Relaxed structures: P4/nmm HfSiS(001) on P6322 SrTa4O11(11-22)

12 cells of HfSiS(001) on 1 of SrTa4O11(11-22), with [100] along [1-100]; the film is strained by +2.5% and −1.6% in the plane and −0.1% along its normal. The learned potential PET-MAD placed the film on the substrate, for up to three pairs of terminations. DFT then relaxed up to 6 Å on each side of the interface, with the rest of the substrate held and the rest of the film rigid, and the same atoms of each slab alone.

The interface (48 Hf, 154 O, 48 S, 48 Si, 14 Sr and 56 Ta atoms), relaxed in r2SCAN+rVV10:
368
Lattice="10.8139 0 0 0 13.8374 0 0 0 50.4" pbc="T T F"
O 1.512 4.09 7.329
O 1.471 1.152 7.827
O 7.504 13.476 7.831
O 5.216 10.779 8.148
O 8.999 1.924 8.248
O 0.709 8.469 8.311
O 3.306 12.922 8.452
O 5.212 1.215 8.621
O 8.719 8.005 8.699
Ta 7.108 1.058 8.847
O 3.067 6.061 8.791
Ta 10.759 1.432 8.937
Ta 3.129 0.994 8.953
Ta 1.799 4.516 8.982
Sr 7.341 11.419 9.076
O 0.259 5.761 9.168
O 5.545 7.617 9.241
Ta 3.948 11.315 9.29
O 3.022 2.862 9.367
Sr 9.034 4.345 9.382
Ta 10.686 7.63 9.57
O 0.267 3.084 9.656
Ta 3.632 7.512 9.81
O 3.379 9.446 9.762
O 9.738 0.161 9.999
Ta 7.329 7.748 9.962
O 7.292 2.689 10.146
O 1.439 0.612 10.179
O 8.901 6.561 10.54
O 5.235 11.996 10.488
O 7.128 13.796 10.451
O 3.721 0.502 10.803
O 1.745 7.502 10.753
O 7.462 9.406 10.76
O 2.438 11.822 10.788
O 10.31 9.114 10.893
O 2.054 4.759 11.218
O 8.711 11.636 11.226
O 4.115 6.8 11.449
O 6.712 6.682 11.497
Ta 9.035 13.482 11.68
Ta 5.455 13.597 11.675
O 8.516 4.34 11.824
Ta 2.062 13.412 11.751
Sr 3.509 2.962 12.016
Sr 1.78 9.746 11.992
Ta 7.22 2.918 12.067
O 5.725 4.196 12.108
Ta 9.018 9.857 12.103
O 5.708 1.566 12.179
O 0.07 13.259 12.186
O 10.768 6.356 12.277
O 8.499 1.386 12.356
Ta 1.84 6.154 12.45
Ta 8.877 6.157 12.509
Ta 5.408 5.998 12.819
O 4.033 12.954 12.833
O 8.735 8.086 12.911
O 6.707 12.904 12.88
O 2.084 1.122 12.995
O 10.472 10.579 13.155
O 3.594 5.282 13.322
O 1.816 12.153 13.351
O 2.337 7.77 13.526
O 7.744 10.417 13.519
O 7.209 6.015 13.715
O 9.011 12.934 13.715
O 5.07 7.615 13.832
O 3.406 10.153 14.039
O 7.407 3.219 14.07
O 1.333 5.287 14.209
O 9.481 5.287 14.209
Ta 0 12.152 14.314
Ta 3.472 12.049 14.519
Ta 7.342 12.049 14.519
O 3.07 2.956 14.59
O 0.337 0.14 14.934
Ta 1.802 1.47 14.915
Sr 9.012 1.47 14.915
O 0.337 2.801 14.896
O 5.407 4.92 14.935
Ta 3.605 8.389 14.915
Sr 7.209 8.389 14.915
O 5.407 11.858 14.896
O 3.07 13.822 15.24
Ta 3.472 4.73 15.311
Ta 7.342 4.73 15.311
Ta 0 4.626 15.517
O 1.333 11.491 15.621
O 9.481 11.491 15.621
O 3.406 6.625 15.791
O 7.407 13.559 15.761
O 5.07 9.163 15.998
O 9.012 3.844 16.115
O 7.209 10.763 16.115
O 7.744 6.362 16.312
O 2.337 9.008 16.304
O 1.802 4.607 16.501
O 3.605 11.526 16.501
O 10.477 6.207 16.618
O 8.813 8.745 16.825
O 2 1.811 16.855
O 4.074 3.878 16.995
O 6.74 3.878 16.995
Ta 5.407 10.744 17.1
Ta 1.935 10.64 17.305
Ta 8.879 10.64 17.305
O 8.477 1.548 17.376
Sr 3.605 0.062 17.701
Ta 7.209 0.062 17.701
O 5.744 1.393 17.682
O 0 3.512 17.72
Sr 1.802 6.981 17.701
Ta 9.012 6.981 17.701
O 0 10.45 17.682
O 5.744 12.568 17.72
O 8.477 12.414 18.026
Ta 1.935 3.321 18.097
Ta 8.879 3.321 18.097
Ta 5.407 3.217 18.302
O 4.074 10.083 18.407
O 6.74 10.083 18.407
O 2 12.15 18.547
O 8.813 5.216 18.577
O 10.477 7.754 18.784
O 3.605 2.436 18.901
O 1.802 9.354 18.901
O 2.337 4.953 19.098
O 7.744 7.6 19.09
O 7.209 3.198 19.287
O 9.012 10.117 19.287
O 5.07 4.798 19.404
O 7.407 0.402 19.641
O 3.406 7.336 19.611
O 1.333 2.47 19.781
O 9.481 2.47 19.781
Ta 0 9.335 19.886
Ta 3.472 9.232 20.091
Ta 7.342 9.232 20.091
O 3.07 0.139 20.162
O 5.407 2.103 20.506
Ta 3.605 5.572 20.487
Sr 7.209 5.572 20.487
O 5.407 9.041 20.468
O 0.337 11.16 20.506
Ta 1.802 12.491 20.487
Sr 9.012 12.491 20.487
O 0.337 13.822 20.468
O 3.07 11.005 20.812
Ta 3.472 1.913 20.883
Ta 7.342 1.913 20.883
Ta 0 1.809 21.088
O 1.333 8.674 21.193
O 9.481 8.674 21.193
O 7.407 10.742 21.333
O 3.406 3.808 21.363
O 5.07 6.346 21.57
O 9.012 1.027 21.687
O 7.209 7.946 21.687
O 7.708 3.525 21.915
O 2.349 6.167 21.876
O 3.609 8.667 22.047
O 1.802 1.82 22.053
O 10.391 3.37 22.268
O 2.064 12.855 22.394
O 8.652 5.87 22.549
O 4.05 1.077 22.586
O 6.732 1.054 22.556
Ta 5.419 7.952 22.61
Ta 1.901 7.834 22.841
Ta 8.867 7.802 22.902
O 10.776 7.568 23.143
O 5.738 12.448 23.121
O 8.505 12.527 23.134
O 0.037 0.703 23.201
O 5.686 9.774 23.183
Sr 1.764 4.157 23.298
Ta 7.182 11.036 23.331
Sr 3.571 11.097 23.33
Ta 8.96 4.097 23.369
Ta 2.039 0.529 23.662
Ta 8.995 0.481 23.716
O 8.46 9.557 23.657
Ta 5.457 0.366 23.777
O 4.085 7.21 23.942
O 6.7 7.373 24.021
O 2.029 9.295 24.035
O 8.646 2.325 24.195
O 1.788 6.488 24.444
O 10.381 4.84 24.456
O 3.708 13.465 24.52
O 2.385 2.172 24.598
O 8.97 7.159 24.873
O 7.075 0.124 25.017
O 5.296 2.081 24.959
O 7.693 4.611 25.025
O 6.868 11.149 25.218
O 1.416 13.345 25.202
O 9.718 0.095 25.423
O 3.307 4.563 25.426
Ta 0.073 6.559 25.366
Ta 7.231 6.333 25.632
Ta 3.567 6.495 25.592
O 0.236 11.032 25.555
O 0.203 8.44 25.82
O 2.982 11.151 25.829
Ta 3.855 2.72 25.975
Ta 1.709 9.658 26.069
O 5.357 6.357 26.163
Sr 8.829 9.409 26.2
O 2.91 8.095 26.33
Sr 7.411 2.358 26.392
Ta 10.597 12.574 26.446
Ta 3.058 13.007 26.493
O 8.788 11.792 26.584
Ta 7.001 12.664 26.569
O 3.291 1.044 26.68
O 5.071 12.898 26.66
O 0.708 6.004 26.907
O 7.997 6.883 27.178
O 4.683 3.228 27.52
O 7.901 0.111 27.589
O 1.272 13.25 27.574
O 1.315 10.114 27.794
S 10.099 1.69 28.929
S 2.872 5.129 28.928
S 6.54 5.021 28.958
S 10.036 4.984 29.021
S 10.036 8.507 28.985
S 6.478 8.574 28.954
S 6.532 11.868 28.996
S 3.157 12.012 28.975
S 10.093 11.968 28.997
S 6.446 1.671 29.144
S 2.826 1.647 29.21
S 3.023 8.438 29.156
Hf 4.665 3.367 29.841
Hf 8.282 6.774 29.848
Hf 1.118 13.695 29.849
Hf 8.281 13.761 29.819
Hf 1.082 6.767 29.914
Hf 1.141 10.208 29.86
Hf 1.065 3.347 29.985
Hf 8.304 3.355 30.023
Hf 4.728 6.769 29.978
Hf 4.741 10.198 30.003
Hf 8.309 10.21 30.01
Hf 4.72 13.77 30.011
Si 10.105 6.788 32.048
Si 1.109 11.978 32.046
Si 10.116 13.709 32.031
Si 1.083 1.592 32.082
Si 4.695 1.633 32.1
Si 8.313 1.588 32.083
Si 2.887 3.344 32.074
Si 6.495 3.341 32.088
Si 10.105 3.331 32.097
Si 1.091 5.074 32.084
Si 4.7 5.051 32.08
Si 8.303 5.079 32.095
Si 2.895 6.78 32.076
Si 6.513 6.783 32.065
Si 1.095 8.511 32.069
Si 4.715 8.503 32.116
Si 8.309 8.499 32.081
Si 2.902 10.254 32.07
Si 6.519 10.253 32.092
Si 10.125 10.251 32.068
Si 4.715 11.982 32.093
Si 8.317 11.995 32.068
Si 2.894 13.709 32.07
Si 6.518 13.708 32.066
Hf 2.902 1.602 34.222
Hf 6.506 1.602 34.222
Hf 10.111 1.602 34.222
Hf 2.902 5.062 34.222
Hf 6.506 5.062 34.222
Hf 10.111 5.062 34.222
Hf 2.902 8.521 34.222
Hf 6.506 8.521 34.222
Hf 10.111 8.521 34.222
Hf 2.902 11.98 34.222
Hf 6.506 11.98 34.222
Hf 10.111 11.98 34.222
S 1.099 3.332 35.105
S 4.704 3.332 35.105
S 8.309 3.332 35.105
S 1.099 6.791 35.105
S 4.704 6.791 35.105
S 8.309 6.791 35.105
S 1.099 10.251 35.105
S 4.704 10.251 35.105
S 8.309 10.251 35.105
S 1.099 13.71 35.105
S 4.704 13.71 35.105
S 8.309 13.71 35.105
S 2.902 1.602 37.036
S 6.506 1.602 37.036
S 10.111 1.602 37.036
S 2.902 5.062 37.036
S 6.506 5.062 37.036
S 10.111 5.062 37.036
S 2.902 8.521 37.036
S 6.506 8.521 37.036
S 10.111 8.521 37.036
S 2.902 11.98 37.036
S 6.506 11.98 37.036
S 10.111 11.98 37.036
Hf 1.099 3.332 37.92
Hf 4.704 3.332 37.92
Hf 8.309 3.332 37.92
Hf 1.099 6.791 37.92
Hf 4.704 6.791 37.92
Hf 8.309 6.791 37.92
Hf 1.099 10.251 37.92
Hf 4.704 10.251 37.92
Hf 8.309 10.251 37.92
Hf 1.099 13.71 37.92
Hf 4.704 13.71 37.92
Hf 8.309 13.71 37.92
Si 2.9 3.334 40.036
Si 6.504 3.334 40.036
Si 10.109 3.334 40.036
Si 2.9 6.793 40.036
Si 6.504 6.793 40.036
Si 10.109 6.793 40.036
Si 2.9 10.252 40.036
Si 6.504 10.252 40.036
Si 10.109 10.252 40.036
Si 2.9 13.712 40.036
Si 6.504 13.712 40.036
Si 10.109 13.712 40.036
Si 1.097 1.603 40.051
Si 4.702 1.603 40.051
Si 8.306 1.603 40.051
Si 1.097 5.062 40.051
Si 4.702 5.062 40.051
Si 8.306 5.062 40.051
Si 1.097 8.521 40.051
Si 4.702 8.521 40.051
Si 8.306 8.521 40.051
Si 1.097 11.981 40.051
Si 4.702 11.981 40.051
Si 8.306 11.981 40.051
Hf 2.902 1.603 42.16
Hf 6.507 1.603 42.16
Hf 10.111 1.603 42.16
Hf 2.902 5.063 42.16
Hf 6.507 5.063 42.16
Hf 10.111 5.063 42.16
Hf 2.902 8.522 42.16
Hf 6.507 8.522 42.16
Hf 10.111 8.522 42.16
Hf 2.902 11.981 42.16
Hf 6.507 11.981 42.16
Hf 10.111 11.981 42.16
S 1.099 3.333 43.13
S 4.704 3.333 43.13
S 8.309 3.333 43.13
S 1.099 6.792 43.13
S 4.704 6.792 43.13
S 8.309 6.792 43.13
S 1.099 10.251 43.13
S 4.704 10.251 43.13
S 8.309 10.251 43.13
S 1.099 13.711 43.13
S 4.704 13.711 43.13
S 8.309 13.711 43.13

The slab of P6322 SrTa4O11(11-22) alone (154 O, 14 Sr and 56 Ta atoms), relaxed in r2SCAN+rVV10:
224
Lattice="10.8139 0 0 0 13.8374 0 0 0 34.56" pbc="T T F"
O 1.512 4.09 6.904
O 1.471 1.152 7.402
O 7.504 13.476 7.406
O 5.216 10.779 7.723
O 8.999 1.924 7.823
O 0.709 8.469 7.885
O 3.306 12.922 8.027
O 5.212 1.215 8.196
O 8.719 8.005 8.274
Ta 7.108 1.058 8.422
O 3.067 6.061 8.366
Ta 3.129 0.994 8.528
Ta 10.759 1.432 8.512
Ta 1.799 4.516 8.557
O 0.259 5.761 8.743
Sr 7.341 11.419 8.651
O 5.545 7.617 8.816
O 3.022 2.862 8.942
Ta 3.948 11.315 8.865
Sr 9.034 4.345 8.957
Ta 10.686 7.63 9.145
O 0.267 3.084 9.231
O 3.379 9.446 9.337
Ta 3.632 7.512 9.385
Ta 7.329 7.748 9.537
O 9.738 0.161 9.574
O 7.292 2.689 9.721
O 1.439 0.612 9.754
O 7.128 13.796 10.026
O 8.901 6.561 10.115
O 5.235 11.996 10.063
O 1.745 7.502 10.328
O 7.462 9.406 10.335
O 3.721 0.502 10.378
O 2.438 11.822 10.363
O 10.31 9.114 10.468
O 2.054 4.759 10.793
O 8.711 11.636 10.801
O 4.115 6.8 11.024
O 6.712 6.682 11.072
Ta 5.455 13.597 11.25
Ta 2.062 13.412 11.326
Ta 9.035 13.482 11.255
O 8.516 4.34 11.399
Ta 7.22 2.918 11.642
Sr 3.509 2.962 11.591
Sr 1.78 9.746 11.567
O 5.725 4.196 11.683
Ta 9.018 9.857 11.678
O 5.708 1.566 11.754
O 0.07 13.259 11.761
O 8.499 1.386 11.931
O 10.768 6.356 11.852
Ta 1.84 6.154 12.025
Ta 8.877 6.157 12.084
Ta 5.408 5.998 12.393
O 4.033 12.954 12.408
O 8.735 8.086 12.486
O 6.707 12.904 12.455
O 2.084 1.122 12.57
O 10.472 10.579 12.73
O 3.594 5.282 12.897
O 1.816 12.153 12.926
O 2.337 7.77 13.101
O 7.744 10.417 13.093
O 7.209 6.015 13.29
O 9.011 12.934 13.29
O 5.07 7.615 13.407
O 7.407 3.219 13.645
O 3.406 10.153 13.614
O 1.333 5.287 13.784
O 9.481 5.287 13.784
Ta 0 12.152 13.889
Ta 3.472 12.049 14.094
Ta 7.342 12.049 14.094
O 3.07 2.956 14.165
O 0.337 0.14 14.509
Ta 1.802 1.47 14.49
Sr 9.012 1.47 14.49
O 0.337 2.801 14.471
O 5.407 4.92 14.509
Ta 3.605 8.389 14.49
Sr 7.209 8.389 14.49
O 5.407 11.858 14.471
O 3.07 13.822 14.815
Ta 3.472 4.73 14.886
Ta 7.342 4.73 14.886
Ta 0 4.626 15.091
O 1.333 11.491 15.196
O 9.481 11.491 15.196
O 7.407 13.559 15.336
O 3.406 6.625 15.366
O 5.07 9.163 15.573
O 9.012 3.844 15.69
O 7.209 10.763 15.69
O 7.744 6.362 15.887
O 2.337 9.008 15.879
O 1.802 4.607 16.076
O 3.605 11.526 16.076
O 10.477 6.207 16.193
O 2 1.811 16.43
O 8.813 8.745 16.4
O 4.074 3.878 16.57
O 6.74 3.878 16.57
Ta 5.407 10.744 16.675
Ta 1.935 10.64 16.88
Ta 8.879 10.64 16.88
O 8.477 1.548 16.951
Sr 3.605 0.062 17.276
Ta 7.209 0.062 17.276
O 5.744 1.393 17.257
O 0 3.512 17.295
Sr 1.802 6.981 17.276
Ta 9.012 6.981 17.276
O 0 10.45 17.257
O 5.744 12.568 17.295
O 8.477 12.414 17.601
Ta 1.935 3.321 17.672
Ta 8.879 3.321 17.672
Ta 5.407 3.217 17.877
O 4.074 10.083 17.982
O 6.74 10.083 17.982
O 2 12.15 18.122
O 8.813 5.216 18.152
O 10.477 7.754 18.359
O 3.605 2.436 18.476
O 1.802 9.354 18.476
O 2.337 4.953 18.673
O 7.744 7.6 18.665
O 7.209 3.198 18.862
O 9.012 10.117 18.862
O 5.07 4.798 18.979
O 7.407 0.402 19.216
O 3.406 7.336 19.186
O 1.333 2.47 19.356
O 9.481 2.47 19.356
Ta 0 9.335 19.461
O 3.07 0.139 19.737
Ta 3.472 9.232 19.666
Ta 7.342 9.232 19.666
O 5.407 9.041 20.043
O 0.337 13.822 20.043
O 5.407 2.103 20.081
Ta 3.605 5.572 20.062
Sr 7.209 5.572 20.062
O 0.337 11.16 20.081
Ta 1.802 12.491 20.062
Sr 9.012 12.491 20.062
O 3.07 11.005 20.387
Ta 3.472 1.913 20.458
Ta 7.342 1.913 20.458
Ta 0 1.809 20.663
O 1.333 8.674 20.768
O 9.481 8.674 20.768
O 3.406 3.808 20.938
O 7.407 10.742 20.908
O 5.07 6.346 21.145
O 9.012 1.027 21.262
O 7.209 7.946 21.262
O 7.697 3.515 21.494
O 2.377 6.155 21.486
O 1.812 1.808 21.63
O 3.601 8.697 21.633
O 10.385 3.326 21.829
O 2.071 12.822 21.985
O 4.022 0.998 22.144
O 6.709 1.017 22.099
O 8.645 5.876 22.096
Ta 5.396 7.98 22.139
Ta 8.901 7.796 22.448
Ta 1.895 7.824 22.471
O 8.495 12.552 22.624
O 10.798 7.571 22.705
O 0.051 0.693 22.801
O 5.714 9.774 22.842
O 5.722 12.386 22.816
Sr 1.768 4.121 22.891
Ta 7.225 11.033 22.932
Ta 8.949 4.114 22.96
Sr 3.524 11.027 22.967
Ta 2.032 0.526 23.225
O 8.48 9.529 23.226
Ta 5.446 0.362 23.315
Ta 9.004 0.473 23.285
O 4.082 7.191 23.495
O 6.663 7.375 23.549
O 2.074 9.189 23.72
O 8.654 2.311 23.775
O 10.441 4.846 23.871
O 1.778 6.426 24.134
O 2.411 2.102 24.187
O 3.702 13.439 24.164
O 9.012 7.165 24.416
O 7.095 0.165 24.543
O 5.192 1.99 24.47
O 7.817 4.69 24.601
O 7.295 11.275 24.832
O 1.424 13.33 24.812
Ta 10.784 6.487 25
O 9.69 13.751 24.962
Ta 3.578 6.406 25.127
Ta 7.171 6.462 25.13
O 3.187 4.48 25.237
O 0.236 10.883 25.34
O 5.364 6.064 25.627
O 3.018 11.085 25.577
Ta 3.884 2.65 25.676
O 0.282 8.293 25.656
Sr 8.911 9.509 25.812
Sr 7.278 2.553 25.924
Ta 1.812 9.476 25.971
Ta 3.116 12.971 26.033
O 3.03 7.868 26.137
Ta 10.736 12.521 26.056
Ta 7.101 12.905 26.151
O 5.191 12.737 26.359
O 3.28 1.03 26.514
O 10.715 5.618 26.499
O 7.587 7.513 26.515
O 5.134 3.203 26.826
O 8.971 12.057 26.771
O 7.455 0.495 27.162
O 1.482 12.796 27.157
O 1.515 9.837 27.637
